Hexagonal Ta2Cr2AlC3 from first principles

Ta2Cr2AlC3 was built from Ti2Cr2AlC3 (P63/mmc; itself a constructed crystal) by replacing Ti by Ta.

How was it computed?
VASP relaxed the cell in PBEsol, with PBE PAW potentials (C, Al, Cr_pv, Ta_pv), a 520 eV cutoff, Gaussian smearing of 0.1 eV. That geometry also served for r2SCAN (VASP). A copy was also relaxed with the machine-learned potential MACE-MPA-0.

Computing times, on virtual CPUs of a shared Intel Xeon server
Method | k-points | One run
PBEsol (VASP) | 13×13×2 | not given
r2SCAN (VASP) | 13×13×2 | not given
MACE-MPA-0 | n/a | under 1 s on 1 CPU
PBEsol+DMFT (w2dynamics) | 12×12×2 | 8.7 min on 8 CPUs
One run is the wall time to compute the 16-atom cell from scratch, at fixed geometry with those k-points, plus any analysis of its bands, orbitals and charges, which differs between methods. DMFT's k-points and times are for primitive cells, which can have fewer atoms, and one run covers its bands and all the iterations of its loop.

The formation energy's elemental references include diamond-cubic C. Bulk Ta2Cr2AlC3 was computed with parallel spins. At its relaxed geometry under PBEsol, the lower of two antiparallel starts ends within 15 meV per magnetic atom, so the true order is left open.

Where are the atoms?
The crystal is hexagonal (P63/mmc). Its primitive cell in extended XYZ format, in Å:
16
Lattice="3.0256 0 0 -1.5128 2.6202 0 0 0 22.6762" pbc="T T T"
C 0 0 0
C 0 0 11.338
C 0 1.747 14.029
C 1.513 0.873 8.647
C 1.513 0.873 2.691
C 0 1.747 19.985
Al 0 1.747 5.669
Al 1.513 0.873 17.007
Ta 0 1.747 1.355
Ta 1.513 0.873 21.321
Ta 1.513 0.873 12.693
Ta 0 1.747 9.983
Cr 0 0 3.588
Cr 0 0 19.088
Cr 0 0 14.926
Cr 0 0 7.75

What does the calculation predict?
Property | Method and value
Formation energy (eV/atom) | PBEsol gives −0.428, MACE-MPA-0 gives −0.413
Spin moment per atom (μB) | PBEsol gives 0.19, r2SCAN gives 0.37
Volume per atom (Å³) | PBEsol gives 11.24, MACE-MPA-0 gives 11.26
Bulk modulus (GPa) | MACE-MPA-0 gives 213

It has no band gap in PBEsol, and the states at the Fermi level are mainly Cr d. Dynamical mean-field theory (PBEsol+DMFT in w2dynamics; U = 4.5 eV and J = 0.7 eV on Cr d) describes the paramagnet at 600 K. Such results depend on U and J. The paramagnet is a Fermi liquid. It has a mass enhancement of 1.6 and no large unscreened d moment.

What is known of its stability?
At 0 K, MACE-MPA-0 finds no imaginary vibration in a supercell of 64 atoms.